Relaxed structures from a DFT study of Si substituting for Ni at the coincidence interface of NiAl(110) with O-terminated α-quartz SiO2(0001)

They can include metastable forms and reference structures, such as a clean host or a free molecule. Learned potentials proposed many of the starting structures, and made any amorphous part.

A periodic cell (Al92Ni92O96Si40), relaxed in r2SCAN with the first 54 atoms held:
320
Lattice="8.5906 0 0 0 20.2483 0 -0.2055 -1.1179 22.9978" pbc="T T T"
Al 0.323 1.729 0.011
Al 5.979 9.548 0.025
Al 0.394 13.598 -0.001
Ni 4.376 11.595 0.145
Ni 4.623 15.631 0.084
Ni 7.573 15.771 0.084
Al 6.074 5.73 0.183
Ni 1.766 19.882 0.2
Ni 4.412 19.917 0.238
Ni 7.407 20.069 0.189
Ni 7.306 3.6 0.286
Ni 2.131 4.267 0.263
Ni 1.568 7.398 0.301
Ni 7.726 11.599 0.334
Ni 4.506 3.777 0.377
Ni 7.671 7.635 0.387
Ni 3.167 9.546 0.438
Ni 1.755 11.624 0.533
O 2.204 10.683 20.132
Si 1.721 12.199 20.113
Si 6.151 -0.818 20.418
Si 1.805 7.101 20.401
Si 5.924 9.851 20.381
Si 6.051 14.707 20.443
Si 1.688 17.089 20.406
Si 5.831 4.633 20.533
Si 1.35 2.234 20.606
O 5.475 0.411 21.19
O 1.165 8.38 21.202
O 6.087 8.532 21.294
O 2.344 15.921 21.348
O 1.01 3.581 21.419
O 5.422 11.062 21.354
O 6.557 13.489 21.383
O 5.229 15.69 21.448
O 6.41 18.176 21.432
O 2.326 6.003 21.451
Al 2.36 9.73 21.535
O 0.728 17.831 21.503
O 6.87 3.853 21.569
O 1.46 12.817 21.64
O 1.416 0.973 21.668
O 4.889 5.296 21.715
Al -0.101 4.444 22.546
Al 3.287 5 22.596
Al 5.874 12.322 22.563
Al 5.809 16.915 22.613
Al 5.644 0.659 22.918
Al 0.334 8.46 22.94
Al 3.006 16.685 22.894
Al 0.069 16.781 22.876
Al 2.833 0.674 22.972
Al 2.891 12.56 22.989
Ni 1.487 14.754 22.977
Ni 4.699 13.74 1.827
Ni 4.662 17.795 1.839
Ni 7.374 17.818 1.773
Ni 7.426 13.744 1.923
Al 3.175 15.753 1.945
Ni 1.736 17.776 1.908
Ni 1.725 1.564 2.047
Ni 7.419 1.659 1.992
Al 0.367 3.667 2.016
Al 0.326 15.745 1.974
Al 6.058 15.767 1.982
Al 0.267 19.826 2.04
Ni 4.567 1.615 2.053
Ni 4.497 5.683 2.064
Ni 7.558 5.664 2.064
Al 3.199 7.746 2.056
Al 6.009 7.661 2.083
Ni 7.482 9.673 2.054
Al 6.048 11.72 2.068
Ni 1.756 13.715 2.098
Al 3.127 19.815 2.116
Al 6.003 19.868 2.056
Al 3.119 3.606 2.238
Al 6.001 3.675 2.193
Ni 1.768 5.713 2.177
Ni 4.721 9.722 2.191
Al 0.374 7.715 2.265
Ni 1.694 9.737 2.314
Al 0.283 11.732 2.32
Al 3.269 11.704 2.251
Al 0.272 17.785 3.929
Al 3.185 17.785 3.947
Al 0.28 1.609 4.044
Ni 1.753 15.766 3.965
Ni 4.62 15.787 3.99
Ni 7.452 15.774 4.012
Al 6.036 17.803 3.968
Al 3.152 1.596 4.097
Al 6.029 1.613 4.082
Ni 1.688 3.635 4.144
Ni 4.588 3.638 4.149
Ni 7.5 3.639 4.082
Al 0.322 5.667 4.136
Al 6.036 5.658 4.1
Ni 4.611 7.674 4.079
Ni 7.444 7.664 4.107
Al 0.294 13.773 4.116
Al 3.219 13.766 4.085
Al 6.033 13.77 4.054
Ni 1.693 19.821 4.058
Ni 4.601 19.814 4.055
Ni 7.453 19.827 4.056
Al 3.164 5.67 4.159
Ni 1.801 7.705 4.167
Al 0.287 9.723 4.217
Al 3.215 9.719 4.202
Al 6.071 9.71 4.161
Ni 1.773 11.739 4.241
Ni 4.667 11.732 4.214
Ni 7.423 11.767 4.222
Ni 1.731 17.831 5.907
Ni 4.57 17.827 6.011
Ni 7.478 17.801 5.992
Ni 1.696 1.617 6.077
Ni 7.493 1.618 6.098
Ni 4.588 1.653 6.096
Al 6.065 3.647 6.138
Al 3.123 3.656 6.141
Ni 4.609 5.649 6.146
Ni 7.494 5.676 6.136
Al 6.035 7.689 6.128
Al 0.353 15.785 6.05
Al 3.14 15.793 6.052
Al 6.029 15.798 6.067
Al 0.299 19.84 6.082
Al 6.023 19.846 6.076
Al 3.147 19.855 6.072
Al 0.314 3.664 6.16
Ni 1.721 5.701 6.182
Al 0.314 7.719 6.154
Al 3.201 7.705 6.153
Ni 4.64 9.725 6.223
Ni 7.465 9.734 6.181
Ni 1.747 9.755 6.22
Al 0.297 11.765 6.248
Al 3.209 11.756 6.22
Al 6.052 11.781 6.247
Ni 1.768 13.754 6.151
Ni 4.614 13.783 6.158
Ni 7.461 13.792 6.187
Al 3.119 1.626 8.049
Ni 7.594 15.816 8.043
Al 0.348 17.825 7.954
Al 6.029 17.822 7.984
Al 3.081 17.865 7.992
Ni 4.549 -0.379 8.079
Ni 7.494 -0.385 8.098
Al 0.326 1.635 8.118
Al 6.047 1.592 8.05
Ni 4.539 3.652 8.118
Al 3.155 5.691 8.14
Al 6.096 5.678 8.093
Ni 1.79 7.739 8.129
Ni 7.448 7.741 8.118
Ni 4.47 15.862 8.063
Ni 1.709 -0.376 8.17
Ni 7.552 3.672 8.175
Al 0.286 5.742 8.208
Ni 4.612 7.701 8.151
Al 3.196 9.73 8.194
Al 0.292 9.751 8.209
Al 6.072 9.754 8.178
Al 0.368 13.784 8.17
Al 3.215 13.783 8.204
Ni 1.721 3.68 8.26
Ni 1.802 11.78 8.27
Ni 4.632 11.759 8.27
Al 5.956 13.899 8.255
Ni 1.78 15.768 8.299
Ni 7.398 11.838 8.354
Ni 4.566 17.934 9.778
Ni 7.484 17.933 9.811
Ni 4.573 1.652 9.883
Ni 4.679 5.743 9.94
Ni 6.06 15.951 9.851
Ni 1.8 1.687 10.039
Ni 7.439 1.75 9.964
Al 6.006 3.653 10.021
Ni 1.746 5.68 10.025
Ni 4.674 9.689 10.03
Ni 7.485 13.88 9.962
Ni 1.621 17.882 9.974
Ni 6.002 -0.397 10.143
Ni 7.434 5.63 10.133
Ni 0.323 7.67 10.053
Ni 1.734 9.746 10.057
Ni 7.45 9.657 10.104
Ni 1.806 13.719 10.124
Al 6.101 7.703 10.205
Al 0.31 11.813 10.323
Al 0.228 15.95 10.31
Al 0.126 -0.235 10.39
Al 3.146 7.7 10.404
Al 3.252 11.664 10.351
Al 3.288 15.937 10.385
Al 3.24 3.734 10.453
Al 6.038 11.795 10.553
Al 0.407 3.604 10.674
Al 3.212 0.616 11.573
O 4.566 12.407 11.62
O 3.148 14.607 11.649
O 7.644 11.29 11.68
Al 6.006 17.638 11.666
Al 5.884 1.234 11.82
O 0.122 15.389 11.998
Al 5.267 5.404 12.207
Al 0.952 8.002 12.206
Al 1.309 18.438 12.192
O 3.694 4.126 12.262
O 7.064 5.568 12.325
O 2.781 7.919 12.285
O 0.202 -0.404 12.397
O 0.655 4.182 12.379
O 4.46 17.331 12.498
Si 3.933 13.565 12.643
O 2.836 19.41 12.716
O 4.317 1.608 12.835
O 7.089 17.34 12.992
O 7.025 1.536 13.065
O 0.497 9.419 13.073
Si 8.339 5.184 13.22
O 4.937 6.728 13.24
Si 8.172 10.715 13.158
Si 8.146 16.188 13.246
Si 8.237 0.636 13.548
Si 4.046 3.095 13.463
Si 3.828 7.797 13.546
O 5.11 14.338 13.473
Si 3.986 18.478 13.479
O 0.617 6.614 13.71
O 2.957 12.752 13.694
O 0.919 17.26 13.681
O 0.423 11.953 13.794
O 4.469 9.236 13.93
O 5.221 19.435 13.867
O 0.844 1.616 14.003
O 5.37 3.946 13.964
O 6.846 10.382 13.996
O 7.567 15.147 14.354
O 7.8 4.604 14.65
O 3.028 2.926 14.685
Si 1.772 12.168 14.669
O 7.684 -0.262 14.796
O 2.958 7.254 14.795
Si 6.073 14.605 14.767
O 3.256 17.833 14.77
Si 5.729 9.635 14.867
Si 1.768 17.34 15.128
Si 6.147 -0.594 15.186
Si 1.785 2.038 15.231
Si 6.321 4.356 15.249
Si 1.437 6.96 15.177
O 2.05 10.751 15.434
O 6.191 13.198 15.542
O 6.29 8.291 15.583
O 1.665 15.859 15.666
O 1.504 13.255 15.834
O 5.448 15.728 15.761
O 2.257 0.642 15.877
O 5.462 0.648 15.949
O 0.905 8.319 15.869
O 5.769 5.687 15.967
O 5.283 10.705 15.982
O 6.085 18.317 16.049
O 1.421 5.66 16.119
O 1.153 18.435 16.121
O 1.065 2.98 16.324
O 6.301 3.132 16.272
Si 1.554 9.669 16.552
Si 5.719 12.109 16.643
Si 6.036 7.127 16.674
Si 1.575 14.609 16.686
Si 5.753 16.935 16.801
Si 1.721 -0.493 16.892
Si 5.692 1.832 17.006
Si 1.274 4.379 17.106
O 2.844 9.252 17.426
O 4.399 12.6 17.42
O 0.391 10.278 17.496
O 4.255 2.199 17.65
O 7.38 6.994 17.576
O 4.765 7.479 17.596
O 0.232 14.728 17.576
O 2.91 14.708 17.584
O 0.492 0.085 17.735
O 6.943 11.924 17.66
O 7.081 16.663 17.676
O 4.414 17.121 17.701
O 3.01 19.368 17.755
O 2.612 4.251 18.038
O -0.077 4.615 17.968
O 6.749 1.357 18.103
Si 3.87 8.534 18.439
Si 3.852 13.716 18.439
Si 8.057 11.139 18.511
Si 8.17 15.855 18.54
Si 3.89 18.346 18.631
Si 7.959 5.968 18.678
Si 8.056 0.73 18.788
Si 3.609 3.176 18.757
O 0.827 16.736 19.081
O 4.82 9.594 19.198
O 0.363 12.282 19.245
O 5.118 14.406 19.153
O 5.226 19.053 19.152
O 0.643 6.582 19.425
O 0.183 1.954 19.544
O 4.859 3.871 19.515
O 3.048 7.684 19.552
O 7.326 10.214 19.618
O 2.915 13.115 19.581
O 6.747 5.641 19.691
O 7.611 -0.418 19.82
O 2.766 2.325 19.834
O 7.432 15.308 19.855
O 2.968 17.922 19.877

A periodic cell (Al92Ni91O96Si41), relaxed in r2SCAN with the first 54 atoms held:
320
Lattice="8.5906 0 0 0 20.2483 0 -0.2055 -1.1179 22.9978" pbc="T T T"
Al 0.323 1.729 0.011
Al 5.979 9.548 0.025
Al 0.394 13.598 -0.001
Ni 4.376 11.595 0.145
Ni 4.623 15.631 0.084
Ni 7.573 15.771 0.084
Al 6.074 5.73 0.183
Ni 1.766 19.882 0.2
Ni 4.412 19.917 0.238
Ni 7.407 20.069 0.189
Ni 7.306 3.6 0.286
Ni 2.131 4.267 0.263
Ni 1.568 7.398 0.301
Ni 7.726 11.599 0.334
Ni 4.506 3.777 0.377
Ni 7.671 7.635 0.387
Ni 3.167 9.546 0.438
Ni 1.755 11.624 0.533
O 2.204 10.683 20.132
Si 1.721 12.199 20.113
Si 6.151 -0.818 20.418
Si 1.805 7.101 20.401
Si 5.924 9.851 20.381
Si 6.051 14.707 20.443
Si 1.688 17.089 20.406
Si 5.831 4.633 20.533
Si 1.35 2.234 20.606
O 5.475 0.411 21.19
O 1.165 8.38 21.202
O 6.087 8.532 21.294
O 2.344 15.921 21.348
O 1.01 3.581 21.419
O 5.422 11.062 21.354
O 6.557 13.489 21.383
O 5.229 15.69 21.448
O 6.41 18.176 21.432
O 2.326 6.003 21.451
Al 2.36 9.73 21.535
O 0.728 17.831 21.503
O 6.87 3.853 21.569
O 1.46 12.817 21.64
O 1.416 0.973 21.668
O 4.889 5.296 21.715
Al -0.101 4.444 22.546
Al 3.287 5 22.596
Al 5.874 12.322 22.563
Al 5.809 16.915 22.613
Al 5.644 0.659 22.918
Al 0.334 8.46 22.94
Al 3.006 16.685 22.894
Al 0.069 16.781 22.876
Al 2.833 0.674 22.972
Al 2.891 12.56 22.989
Ni 1.487 14.754 22.977
Ni 4.698 13.743 1.833
Ni 4.662 17.804 1.838
Ni 7.375 17.817 1.766
Ni 7.426 13.749 1.92
Al 3.176 15.759 1.948
Ni 1.733 17.779 1.903
Ni 1.723 1.564 2.047
Ni 7.422 1.662 1.991
Al 0.367 3.669 2.022
Al 3.199 7.749 2.047
Ni 7.482 9.674 2.039
Al 0.325 15.75 1.974
Al 6.056 15.773 1.984
Al 0.265 19.831 2.038
Ni 4.566 1.619 2.054
Ni 4.491 5.683 2.061
Ni 7.562 5.668 2.065
Al 6.003 7.661 2.074
Al 6.05 11.727 2.064
Ni 1.755 13.726 2.096
Al 3.124 19.821 2.111
Al 6.007 19.873 2.053
Al 3.114 3.604 2.235
Al 6.003 3.679 2.195
Ni 1.77 5.714 2.177
Ni 4.72 9.728 2.175
Al 3.268 11.715 2.248
Al 0.38 7.719 2.261
Ni 1.697 9.745 2.306
Al 0.282 11.74 2.317
Al 0.268 17.797 3.921
Al 3.183 17.792 3.941
Ni 1.748 15.774 3.966
Ni 4.624 15.803 3.999
Ni 7.455 15.785 4.009
Al 6.044 17.818 3.963
Ni 4.597 19.823 4.038
Al 0.292 1.627 4.055
Al 3.14 1.603 4.106
Al 6.03 1.627 4.074
Ni 4.569 3.635 4.143
Ni 7.507 3.662 4.09
Al 0.337 5.678 4.137
Al 6.023 5.664 4.093
Ni 4.598 7.683 4.066
Ni 7.441 7.666 4.085
Al 6.065 9.718 4.132
Al 0.293 13.781 4.118
Al 3.219 13.78 4.088
Al 6.037 13.782 4.058
Ni 1.689 19.831 4.051
Ni 7.462 19.859 4.059
Ni 1.706 3.642 4.159
Al 3.163 5.676 4.159
Ni 1.817 7.718 4.159
Al 0.288 9.728 4.194
Al 3.218 9.732 4.19
Ni 1.774 11.748 4.231
Ni 4.67 11.754 4.2
Ni 7.422 11.768 4.223
Ni 1.72 17.84 5.895
Al 3.138 15.804 6.05
Ni 4.571 17.843 5.995
Ni 7.495 17.809 5.994
Al 6.041 19.855 6.043
Ni 1.7 1.635 6.137
Ni 4.589 1.649 6.089
Ni 7.489 1.631 6.096
Al 6.036 3.655 6.101
Ni 7.497 5.681 6.106
Al 0.334 7.725 6.12
Al 6.009 7.697 6.078
Ni 7.452 9.738 6.126
Al 0.358 15.795 6.057
Al 6.032 15.81 6.065
Al 0.294 19.857 6.08
Al 3.136 19.868 6.051
Al 0.339 3.679 6.154
Al 3.136 3.673 6.186
Ni 1.76 5.726 6.2
Ni 4.57 5.666 6.155
Al 3.193 7.72 6.179
Ni 4.645 9.746 6.193
Ni 1.744 9.768 6.194
Al 0.285 11.78 6.234
Al 3.215 11.773 6.202
Al 6.054 11.802 6.245
Ni 1.766 13.756 6.158
Ni 4.619 13.802 6.177
Ni 7.461 13.805 6.198
Ni 4.577 -0.378 7.994
Ni 7.483 3.644 8.032
Al 6.106 5.699 8.04
Ni 7.422 7.767 7.969
Ni 7.596 15.841 8.044
Al 0.359 17.849 7.978
Al 6.03 17.831 7.957
Al 3.08 17.877 7.957
Ni 7.48 -0.376 8.104
Al 6.041 1.601 8.059
Al 3.152 1.676 8.075
Al 3.203 9.736 8.143
Al 0.264 9.752 8.148
Al 6.083 9.793 8.146
Ni 4.473 15.866 8.058
Ni 1.7 -0.333 8.152
Al 0.293 1.668 8.166
Ni 4.609 3.706 8.166
Al 0.26 5.748 8.172
Ni 1.764 7.74 8.188
Ni 4.644 7.704 8.165
Ni 1.787 11.792 8.223
Al 0.37 13.809 8.175
Al 3.211 13.795 8.21
Ni 1.697 3.725 8.315
Al 3.189 5.712 8.265
Ni 4.623 11.783 8.257
Al 5.969 13.91 8.279
Ni 1.796 15.79 8.327
Ni 7.404 11.878 8.378
Ni 6.061 15.932 9.849
Ni 4.553 17.857 9.752
Ni 7.443 17.927 9.799
Ni 4.607 1.703 9.921
Ni 1.804 1.663 10.015
Ni 7.384 1.682 10.011
Ni 1.618 5.695 10.042
Ni 4.937 5.775 10.03
Ni 1.712 9.764 9.968
Ni 4.653 9.754 9.987
Ni 7.518 13.909 9.994
Ni 1.697 17.936 9.992
Ni 5.93 -0.422 10.147
Al 6.117 3.666 10.054
Ni 0.071 7.582 10.066
Ni 7.494 9.769 10.06
Ni 1.801 13.732 10.126
Al 3.285 -0.356 10.161
Al 6.105 7.876 10.165
Al 3.218 11.675 10.34
Al 0.251 16.004 10.287
Al 0.111 -0.301 10.386
Al 3.263 3.778 10.42
Al 3.195 7.716 10.371
Al 0.325 11.811 10.352
Al 3.295 15.935 10.442
Al 6.033 11.829 10.579
Al 0.373 3.562 10.71
Si 7.448 5.831 10.709
O 4.526 12.4 11.622
O 7.6 11.429 11.741
O 3.105 14.59 11.668
Al 5.974 17.668 11.685
Al 1.049 8.552 11.898
O 0.042 15.333 11.924
Al 5.594 1.038 11.983
O 3.609 4.15 12.234
O 0.206 -0.414 12.325
O 2.734 7.961 12.266
Al 1.322 18.415 12.253
O 0.605 4.106 12.435
Al 5.182 5.337 12.373
O 7.106 5.604 12.454
O 4.46 17.217 12.49
Si 3.883 13.539 12.66
O 7.029 1.474 12.855
O 4.371 1.683 13.045
O 7.11 17.323 12.953
O 2.688 19.148 13.025
O 0.421 9.527 13.147
O 4.92 6.823 13.169
Si 8.078 10.818 13.221
Si 8.125 16.133 13.212
Si 8.392 5.103 13.383
Si 8.206 0.614 13.476
Si 3.948 3.129 13.471
Si 3.761 7.817 13.548
O 5.055 14.295 13.5
Si 3.924 18.288 13.551
O 2.887 12.725 13.686
O 0.915 17.117 13.664
O 5.244 4.132 13.931
O 0.595 6.425 13.943
O 0.324 12.027 13.911
O 5.166 19.31 13.857
O 0.755 1.605 14.034
O 4.379 9.252 13.986
O 6.73 10.426 13.992
O 7.526 15.085 14.299
O 7.61 -0.283 14.704
O 2.888 3.064 14.673
O 7.717 4.431 14.697
Si 1.728 12.173 14.712
O 2.96 7.185 14.795
Si 6.057 14.536 14.769
Si 5.667 9.628 14.891
O 3.351 17.472 14.852
Si 1.772 17.268 15.113
Si 6.113 -0.689 15.155
Si 1.723 2.072 15.224
Si 6.219 4.336 15.267
Si 1.453 6.898 15.261
O 2.02 10.744 15.438
O 6.198 13.11 15.507
O 6.273 8.278 15.564
O 5.47 15.616 15.823
O 1.462 15.88 15.803
O 2.289 0.728 15.901
O 0.936 8.292 15.905
O 1.539 13.255 15.891
O 1.208 18.52 15.94
O 5.423 0.499 15.995
O 5.765 5.685 16.005
O 6.13 18.207 15.999
O 5.26 10.657 16.059
O 6.047 3.057 16.184
O 0.991 2.979 16.348
O 1.491 5.671 16.304
Si 1.546 9.659 16.564
Si 6.038 7.137 16.683
Si 5.708 12.084 16.66
Si 1.763 -0.484 16.825
Si 1.544 14.596 16.762
Si 5.78 16.864 16.808
Si 5.644 1.725 17
Si 1.264 4.335 17.183
O 2.842 9.278 17.445
O 4.389 12.625 17.404
O 0.374 10.275 17.496
O 7.385 6.991 17.578
O 4.771 7.499 17.604
O 2.91 14.742 17.609
O 0.532 0.011 17.729
O 6.923 11.926 17.692
O 0.23 14.622 17.702
O 7.122 16.616 17.669
O 4.473 17.08 17.742
O 3.039 19.297 17.672
O 4.256 2.046 17.76
O 6.832 1.373 18.008
O -0.1 4.586 18.031
O 2.605 4.133 18.096
Si 3.867 8.547 18.445
Si 3.851 13.73 18.439
Si 8.05 11.134 18.519
Si 8.18 15.824 18.574
Si 3.904 18.325 18.615
Si 8.093 0.709 18.745
Si 7.952 5.968 18.692
Si 3.633 3.095 18.809
O 0.836 16.723 19.082
O 4.814 9.605 19.208
O 5.131 14.398 19.152
O 5.216 19.069 19.154
O 0.355 12.269 19.263
O 0.639 6.584 19.432
O 0.235 1.934 19.499
O 4.889 3.845 19.509
O 3.049 7.688 19.556
O 7.33 10.199 19.626
O 2.914 13.114 19.576
O 6.732 5.668 19.708
O 7.601 -0.399 19.802
O 2.814 2.295 19.936
O 7.43 15.343 19.905
O 2.962 17.927 19.862

A periodic cell (Al92Ni91O96Si41), relaxed in r2SCAN with the first 54 atoms held:
320
Lattice="8.5906 0 0 0 20.2483 0 -0.2055 -1.1179 22.9978" pbc="T T T"
Al 0.323 1.729 0.011
Al 5.979 9.548 0.025
Al 0.394 13.598 -0.001
Ni 4.376 11.595 0.145
Ni 4.623 15.631 0.084
Ni 7.573 15.771 0.084
Al 6.074 5.73 0.183
Ni 1.766 19.882 0.2
Ni 4.412 19.917 0.238
Ni 7.407 20.069 0.189
Ni 7.306 3.6 0.286
Ni 2.131 4.267 0.263
Ni 1.568 7.398 0.301
Ni 7.726 11.599 0.334
Ni 4.506 3.777 0.377
Ni 7.671 7.635 0.387
Ni 3.167 9.546 0.438
Ni 1.755 11.624 0.533
O 2.204 10.683 20.132
Si 1.721 12.199 20.113
Si 6.151 -0.818 20.418
Si 1.805 7.101 20.401
Si 5.924 9.851 20.381
Si 6.051 14.707 20.443
Si 1.688 17.089 20.406
Si 5.831 4.633 20.533
Si 1.35 2.234 20.606
O 5.475 0.411 21.19
O 1.165 8.38 21.202
O 6.087 8.532 21.294
O 2.344 15.921 21.348
O 1.01 3.581 21.419
O 5.422 11.062 21.354
O 6.557 13.489 21.383
O 5.229 15.69 21.448
O 6.41 18.176 21.432
O 2.326 6.003 21.451
Al 2.36 9.73 21.535
O 0.728 17.831 21.503
O 6.87 3.853 21.569
O 1.46 12.817 21.64
O 1.416 0.973 21.668
O 4.889 5.296 21.715
Al -0.101 4.444 22.546
Al 3.287 5 22.596
Al 5.874 12.322 22.563
Al 5.809 16.915 22.613
Al 5.644 0.659 22.918
Al 0.334 8.46 22.94
Al 3.006 16.685 22.894
Al 0.069 16.781 22.876
Al 2.833 0.674 22.972
Al 2.891 12.56 22.989
Ni 1.487 14.754 22.977
Ni 4.7 13.739 1.824
Ni 4.662 17.799 1.84
Ni 7.37 17.816 1.768
Ni 7.424 13.741 1.917
Al 3.176 15.755 1.942
Ni 1.735 17.783 1.907
Ni 1.718 1.566 2.049
Ni 7.416 1.657 1.993
Al 0.358 3.666 2.024
Al 0.324 15.747 1.968
Al 6.057 15.768 1.982
Al 0.264 19.828 2.044
Ni 4.567 1.617 2.054
Ni 4.502 5.679 2.072
Ni 7.549 5.662 2.069
Al 3.197 7.742 2.055
Al 6.007 7.66 2.082
Ni 7.48 9.672 2.056
Al 6.045 11.718 2.067
Ni 1.755 13.726 2.101
Al 3.121 19.822 2.121
Al 6.004 19.867 2.064
Al 3.116 3.606 2.243
Al 6.003 3.673 2.201
Ni 1.761 5.703 2.188
Ni 4.72 9.717 2.19
Al 0.371 7.711 2.265
Ni 1.693 9.73 2.314
Al 0.285 11.73 2.318
Al 3.267 11.702 2.251
Al 0.259 17.787 3.909
Al 3.187 17.787 3.933
Al 0.261 1.614 4.046
Al 6.032 13.769 4.048
Ni 1.745 15.77 3.961
Ni 4.621 15.793 3.988
Ni 7.456 15.774 4.007
Al 6.038 17.806 3.979
Al 3.143 1.598 4.092
Al 6.037 1.611 4.086
Ni 7.494 3.644 4.113
Al 0.31 5.67 4.142
Al 6.032 5.655 4.11
Ni 4.609 7.673 4.08
Ni 7.438 7.669 4.105
Al 0.292 13.767 4.113
Al 3.219 13.764 4.08
Ni 1.677 19.828 4.08
Ni 4.595 19.818 4.065
Ni 7.46 19.826 4.075
Ni 4.588 3.635 4.16
Ni 1.674 3.654 4.157
Al 3.165 5.669 4.161
Ni 1.797 7.707 4.168
Al 0.285 9.72 4.216
Al 3.214 9.717 4.201
Al 6.066 9.707 4.161
Ni 1.775 11.738 4.243
Ni 4.664 11.737 4.215
Ni 7.42 11.765 4.213
Ni 1.712 17.775 5.855
Ni 1.664 1.631 6.025
Al 3.134 15.774 6.039
Ni 4.532 17.818 6.006
Ni 7.527 17.804 6
Ni 4.595 1.627 6.061
Ni 7.488 1.602 6.141
Ni 7.492 5.656 6.141
Al 6.031 7.667 6.131
Al 0.349 15.766 6.053
Al 6.037 15.793 6.051
Al 0.321 19.841 6.144
Al 3.105 19.834 6.094
Al 6.021 19.828 6.074
Al 6.059 3.626 6.165
Al 0.316 3.651 6.226
Al 3.106 3.651 6.159
Ni 4.598 5.634 6.152
Ni 1.716 5.714 6.157
Al 0.306 7.704 6.155
Al 3.199 7.691 6.157
Ni 1.745 9.737 6.221
Ni 4.636 9.704 6.22
Ni 7.462 9.713 6.179
Al 0.294 11.745 6.242
Al 3.21 11.738 6.22
Al 6.051 11.76 6.24
Ni 1.768 13.735 6.155
Ni 4.614 13.774 6.156
Ni 7.46 13.775 6.176
Al 3.131 1.594 7.941
Al 6.033 17.798 7.927
Ni 4.481 15.822 8.027
Ni 7.597 15.805 8.039
Al 0.379 17.859 7.992
Al 3.047 17.859 7.981
Al 5.965 1.563 8.08
Ni 4.518 3.623 8.148
Al 6.086 5.633 8.098
Al 3.145 5.658 8.149
Ni 1.78 7.702 8.131
Ni 7.445 7.686 8.123
Ni 4.533 19.807 8.08
Ni 7.442 19.842 8.137
Al 0.296 1.583 8.196
Al 0.286 5.681 8.21
Ni 4.611 7.67 8.159
Al 0.288 9.716 8.202
Al 3.191 9.697 8.192
Al 6.072 9.714 8.167
Al 3.218 13.749 8.201
Al 0.363 13.753 8.156
Al 5.967 13.855 8.23
Ni 7.54 3.596 8.266
Ni 1.798 11.747 8.262
Ni 4.633 11.723 8.265
Ni 7.398 11.791 8.344
Ni 1.775 15.737 8.265
Ni 1.747 3.593 8.423
Ni 1.785 -0.294 8.734
Ni 4.603 17.71 9.742
Ni 7.416 17.79 9.79
Ni 7.497 13.809 9.947
Ni 6.068 15.797 9.858
Ni 4.413 1.613 9.959
Ni 7.217 1.621 10.007
Ni 1.735 5.71 10.029
Ni 4.696 5.758 9.964
Ni 4.678 9.671 10.02
Ni 1.674 17.744 10.003
Al 5.963 3.628 10.065
Ni 7.4 5.641 10.13
Ni 0.311 7.674 10.058
Ni 7.444 9.649 10.091
Ni 1.723 9.733 10.054
Ni 1.793 13.666 10.108
Si 2.025 1.612 10.193
Al 6.103 7.708 10.229
Ni 5.91 19.741 10.199
Al 3.258 11.636 10.347
Al 0.307 11.77 10.329
Al -0.081 -0.418 10.419
Al 3.143 7.705 10.415
Al 0.24 15.849 10.352
Al 3.269 15.829 10.382
Al 3.285 3.879 10.521
Al 0.319 3.613 10.578
Al 6.042 11.76 10.569
Al 3.44 19.587 10.606
O 4.569 12.358 11.629
O 7.638 11.308 11.701
O 3.144 14.537 11.662
Al 5.97 17.481 11.677
Al 5.654 1.068 11.978
O 0.166 15.32 12.056
Al 0.944 8.033 12.205
Al 1.335 18.353 12.19
O 0.291 -0.419 12.323
O 0.626 4.159 12.29
O 3.606 4.192 12.309
Al 5.284 5.417 12.291
O 7.086 5.611 12.303
O 2.772 7.964 12.293
O 2.93 19.197 12.508
Si 3.942 13.515 12.659
O 4.585 17.153 12.72
O 7.119 1.506 12.811
O 7.205 17.368 12.901
O 4.456 1.744 13.048
O 0.464 9.424 13.099
Si 8.361 5.177 13.173
O 4.999 6.862 13.171
Si 8.153 10.731 13.18
Si 8.185 16.178 13.259
Si 8.285 0.647 13.447
Si 4.027 3.179 13.511
Si 3.831 7.843 13.543
O 5.125 14.284 13.482
Si 4.025 18.427 13.468
O 0.649 6.594 13.683
O 2.964 12.713 13.71
O 0.956 17.248 13.703
O 0.41 11.961 13.823
O 5.226 19.48 13.792
O 5.322 4.173 13.936
O 0.853 1.642 13.962
O 4.422 9.284 13.988
O 6.813 10.412 14.001
O 7.547 15.192 14.382
O 7.817 4.587 14.598
O 7.68 -0.223 14.693
O 2.985 3.044 14.731
Si 1.766 12.173 14.69
O 2.994 7.197 14.769
Si 6.068 14.6 14.779
O 3.248 17.954 14.809
Si 5.712 9.663 14.89
Si 6.164 -0.599 15.122
Si 1.774 2.071 15.208
Si 6.338 4.402 15.222
Si 1.465 6.936 15.155
Si 1.787 17.382 15.156
O 2.037 10.761 15.46
O 6.297 8.321 15.592
O 6.225 13.2 15.559
O 1.713 15.898 15.693
O 0.941 8.303 15.842
O 1.516 13.288 15.834
O 5.416 15.7 15.78
O 2.249 0.672 15.854
O 6.129 18.267 15.921
O 5.487 0.583 15.979
O 5.855 5.715 16.01
O 5.282 10.721 16.02
O 6.24 3.104 16.144
O 1.42 5.646 16.105
O 1.131 18.465 16.137
O 1.009 2.969 16.319
Si 1.546 9.659 16.555
Si 6.063 7.169 16.698
Si 5.723 12.129 16.663
Si 1.575 14.639 16.695
Si 5.745 16.948 16.764
Si 1.707 -0.448 16.883
Si 5.683 1.831 16.968
Si 1.251 4.367 17.094
O 2.832 9.253 17.438
O 4.393 12.636 17.411
O 0.364 10.252 17.489
O 4.255 2.208 17.63
O 7.394 7.064 17.621
O 4.767 7.493 17.595
O 2.886 14.729 17.627
O 0.21 14.763 17.552
O 4.398 17.192 17.635
O 0.465 0.134 17.705
O 6.933 11.935 17.693
O 7.051 16.692 17.683
O 2.98 -0.826 17.779
O -0.107 4.638 17.94
O 2.585 4.232 18.032
O 6.752 1.439 18.089
Si 3.867 8.54 18.443
Si 8.056 11.133 18.514
Si 3.845 13.73 18.451
Si 8.151 15.879 18.533
Si 3.875 18.379 18.614
Si 3.604 3.173 18.748
Si 7.956 5.984 18.682
Si 8.038 0.766 18.772
O 0.812 16.747 19.085
O 4.819 9.6 19.199
O 0.375 12.279 19.23
O 5.114 14.419 19.156
O 5.216 19.061 19.154
O 0.651 6.564 19.432
O 4.849 3.879 19.512
O 0.177 1.967 19.551
O 3.051 7.685 19.556
O 7.332 10.211 19.629
O 2.928 13.106 19.596
O 6.743 5.644 19.69
O 7.594 -0.397 19.79
O 2.766 2.318 19.83
O 7.427 15.309 19.847
O 2.969 17.909 19.858
